Relaxed surfaces of In5Bi2Te (Cm)

Miller indices refer to the conventional cell with roughly a = 6.8 Å, b = 12.3 Å, c = 6.7 Å, beta = 120.0°. A slab's termination, or an adsorbate's site, needn't be the most stable one. Unless it was free, the lattice is the bulk crystal's, which may come from another functional.

A (010) slab (6 Bi, 15 In and 3 Te atoms), relaxed in r2SCAN+rVV10 with the first 8 atoms held:
24
Lattice="6.6178 0 0 3.4552 5.7706 0 0 0 29.7254" pbc="T T F"
In 3.668 0.644 13.304
Bi 2.109 3.492 13.349
Bi 0.381 0.607 13.419
In 5.396 3.53 13.464
Te 3.747 0.567 16.421
In 5.848 2.824 16.421
In 2.261 3.222 16.421
In 4.194 5.62 16.421
Bi 0.405 0.606 7.114
Bi 2.31 3.372 7.118
In 5.627 3.59 7.323
In 3.87 0.686 7.54
In 2.35 2.797 10.129
In 0.421 0.358 10.173
In 4.025 0.021 10.423
Te 5.461 3.506 10.427
Bi 0.514 0.49 19.488
In 3.732 0.642 19.523
In 5.451 3.405 19.496
Bi 2.104 3.503 19.532
In 7.737 5.353 22.383
In 2.646 2.455 22.479
Te 5.554 3.289 22.498
In 0.615 0.191 22.616

A (001) slab (6 Bi, 15 In and 3 Te atoms), relaxed in r2SCAN+rVV10 with the first 8 atoms held:
24
Lattice="6.726 0 0 -3.363 6.0741 0 0 0 29.3671" pbc="T T F"
Bi 4.079 3.002 12.908
Bi 0.716 3.072 12.908
In 0.563 0 13.177
In 3.613 0 13.603
In 2.437 2.957 15.709
In -0.926 3.117 15.709
Te 5.774 0 15.816
In 2.064 0 16.459
Bi 0.663 2.93 7.156
Bi 4.026 3.144 7.156
In 3.865 0 7.643
In 0.282 0 8.049
In -1.022 2.924 9.849
In 2.341 3.15 9.849
Te 2.397 0 10.287
In 5.436 0 10.785
Bi 0.699 3.008 18.634
Bi 4.061 3.066 18.634
In 3.902 0 18.95
In 0.327 0 19.196
In -0.98 3.022 21.395
In 2.383 3.052 21.395
Te 2.415 0 21.635
In 5.521 0 21.97

A (011) slab (10 Bi, 25 In and 5 Te atoms), relaxed in r2SCAN+rVV10 with the first 16 atoms held:
40
Lattice="6.726 0 0 -3.3996 13.4097 0 0 0 28.3609" pbc="T T F"
Te 2.411 4.265 12.193
In 0.563 10.885 12.374
In 5.427 3.993 12.775
In 3.613 10.705 12.76
In -0.926 6.989 13.348
Bi 0.753 0.309 13.401
Bi 4.116 0.373 13.431
In 2.437 7.134 13.415
Te -0.952 9.768 14.765
In 0.6 2.978 14.946
In 3.65 2.798 15.332
In 2.064 9.495 15.347
In 2.437 12.492 15.919
Bi 4.116 5.812 15.973
Bi 0.753 5.876 16.003
In -0.926 12.637 15.987
In 0.126 0.189 7.174
Bi 3.96 2.997 7.992
In -0.167 13.408 8.088
Bi 0.672 3.145 8.177
Te 2.232 12.314 9.638
In 3.929 5.376 9.912
In 0.218 5.213 10.333
In -1.554 12.103 10.475
In 1.988 1.742 10.578
In 5.359 1.756 10.591
Bi 0.687 8.172 10.857
Bi 4.068 8.279 10.87
Te 5.844 1.83 17.35
In 4.067 8.658 17.518
In 0.48 8.566 17.824
In 2.173 1.505 18.018
In -0.925 4.634 18.398
In 2.435 4.633 18.458
Bi -2.632 11.509 18.685
Bi 0.758 11.504 18.665
Te 2.514 7.326 19.883
In -1.156 7.082 20.092
In -0.892 9.989 20.938
In 2.432 10.194 21.162

A (011) slab (14 Bi, 35 In and 7 Te atoms), relaxed in r2SCAN+rVV10 with the first 16 atoms held:
56
Lattice="6.726 0 0 -3.3996 13.4097 0 0 0 33.5047" pbc="T T F"
Te -0.952 9.768 14.765
In 0.6 2.978 14.946
In 3.65 2.798 15.332
In 2.064 9.495 15.347
In 2.437 12.492 15.919
Bi 4.116 5.812 15.973
Bi 0.753 5.876 16.003
In -0.926 12.637 15.987
Te 5.81 1.861 17.336
In 3.963 8.481 17.517
In 2.101 1.589 17.919
In 0.287 8.301 17.904
In 2.474 4.585 18.491
Bi 0.753 11.315 18.545
In -0.889 4.73 18.559
Bi -2.61 11.378 18.575
In -0.006 0.238 7.131
Bi 3.928 3.025 8.108
In 3.044 0.059 8.176
Bi 0.631 3.104 8.355
Te 2.125 12.388 9.634
In 3.841 5.446 9.998
In 0.157 5.265 10.418
In -1.742 12.029 10.502
In 5.355 1.814 10.637
Bi 0.669 8.269 10.573
Bi 4.009 8.457 10.612
In 2.038 1.758 10.758
In 0.524 10.888 12.245
Te 2.343 4.357 12.346
In 5.387 3.991 12.857
In 3.537 10.609 12.883
In -1.129 7.128 13.083
In 2.245 7.374 13.175
Bi 0.728 0.309 13.382
Bi 4.109 0.361 13.452
Te 2.457 7.339 19.893
In 4.022 0.593 20.184
In 0.395 0.488 20.438
In -1.181 7.045 20.484
In -0.883 10.039 21.069
In 2.49 10.132 21.12
Bi 0.71 3.522 21.231
Bi 4.064 3.555 21.212
Te -0.944 12.812 22.531
In 0.73 6.341 22.77
In 3.903 6.262 22.988
In 2.176 12.537 23.074
In 2.439 2.187 23.565
In 5.75 2.24 23.644
Bi 4.138 9.237 23.828
Bi 0.722 9.253 23.831
Te -0.862 4.96 25.081
In 2.221 4.658 25.22
In 2.464 7.608 25.983
In -0.922 7.837 26.295

A (021) slab (6 Bi, 15 In and 3 Te atoms), relaxed in r2SCAN+rVV10 with the first 8 atoms held:
24
Lattice="6.726 0 0 -0.0366 8.3146 0 0 0 25.4327" pbc="T T F"
In 2.364 7.992 11.378
In 5.727 8.109 11.487
In 3.89 3.683 11.657
In 0.214 3.392 11.968
Bi 0.68 6.06 13.51
Te 2.374 1.881 13.585
Bi 4.043 6.111 13.558
In 5.391 1.442 14.055
In 6.257 3.668 7.23
In 5.94 7.974 7.282
In 3.285 4.506 7.492
In 2.505 7.599 7.826
Bi 4.143 1.755 9.205
Bi 0.809 1.731 9.367
Te 5.593 5.852 9.42
In 1.747 5.252 10.043
In 2.552 4.069 15.571
In 5.899 4.133 15.646
In 0.616 8.155 15.902
In 3.592 7.908 16.152
Bi 4.152 2.231 17.543
Te 5.683 6.347 17.594
Bi 0.676 2.333 17.656
In 1.897 5.474 18.231

A (20-1) slab (8 Bi, 20 In and 4 Te atoms), relaxed in r2SCAN+rVV10 with the first 13 atoms held:
32
Lattice="8.3147 0 0 -0.56 8.2958 0 0 0 26.5863" pbc="T T F"
Te 5.884 6.295 10.943
In 4.094 0.049 10.97
In -0.226 4.088 10.97
In 0.501 0.536 12.16
In 4.089 4.374 12.476
Bi 6.15 2.08 12.63
Bi 1.661 6.276 12.63
In 6.337 6.779 13.956
Te 2.022 2.163 14.306
In 7.986 4.213 14.333
In 3.666 8.252 14.333
In 4.393 4.7 15.523
In 0.226 0.242 15.839
Te 2.029 2.171 7.482
In 6.146 6.575 7.74
In 4.176 0.045 7.793
In -0.237 4.169 7.793
In 4.162 4.453 8.746
In 0.273 0.292 9.01
Bi 6.122 2.117 9.363
Bi 1.7 6.25 9.363
In 2.401 2.568 10.538
Bi 6.091 2.164 16.206
Bi 1.749 6.223 16.206
In 2.341 2.505 17.291
Te 5.951 6.367 17.632
In 4.186 0.084 18.018
In -0.198 4.183 18.018
In 0.403 0.431 18.793
In 4.097 4.383 18.882
Bi 6.183 2.13 19.353
Bi 1.709 6.312 19.353

A (001) slab (12 Bi, 30 In and 6 Te atoms), relaxed in r2SCAN+rVV10 with the first 24 atoms held:
48
Lattice="6.943 0 0 -0.4273 11.7686 0 0 0 31.4935" pbc="T T F"
In 4.664 2.32 12.157
In 6.433 5.184 12.157
In 0.979 8.204 12.157
In 2.748 11.069 12.157
Te 0.461 0.833 12.265
Te 3.719 6.717 12.265
In 2.258 4.078 12.908
In 5.516 9.962 12.908
Bi 3.952 0.795 15.034
Bi 5.52 3.772 15.034
Bi 0.267 6.68 15.034
Bi 1.834 9.656 15.034
In 1.338 2.417 15.303
In 4.596 8.302 15.303
In 3.119 5.633 15.73
In 6.377 11.517 15.73
In 4.787 2.21 17.835
In 6.276 5.23 17.835
In 1.102 8.095 17.835
In 2.59 11.114 17.835
Te 2.072 3.743 17.942
Te 5.33 9.627 17.942
In 0.611 1.104 18.586
In 3.869 6.988 18.586
In 1.677 0.149 7.415
Bi 3.955 0.918 9.402
Bi 5.684 3.741 9.394
Bi 0.201 6.761 9.391
Bi 2.076 9.498 9.401
In 3.021 5.38 9.677
In 6.262 11.274 9.706
In 1.529 2.72 10.163
In 4.87 8.609 10.159
Bi 5.614 3.762 20.638
Bi 0.232 6.736 20.645
Bi 3.901 0.861 20.656
Bi 1.901 9.659 20.658
In 6.194 11.223 21.098
In 2.965 5.299 21.17
In 4.693 8.457 21.308
In 1.473 2.667 21.453
In 1.104 8.183 23.42
In 2.675 11.168 23.414
In 4.643 2.442 23.488
In 6.509 5.233 23.513
Te 3.775 6.769 23.637
Te 0.452 0.873 23.651
In 5.433 9.808 24.159
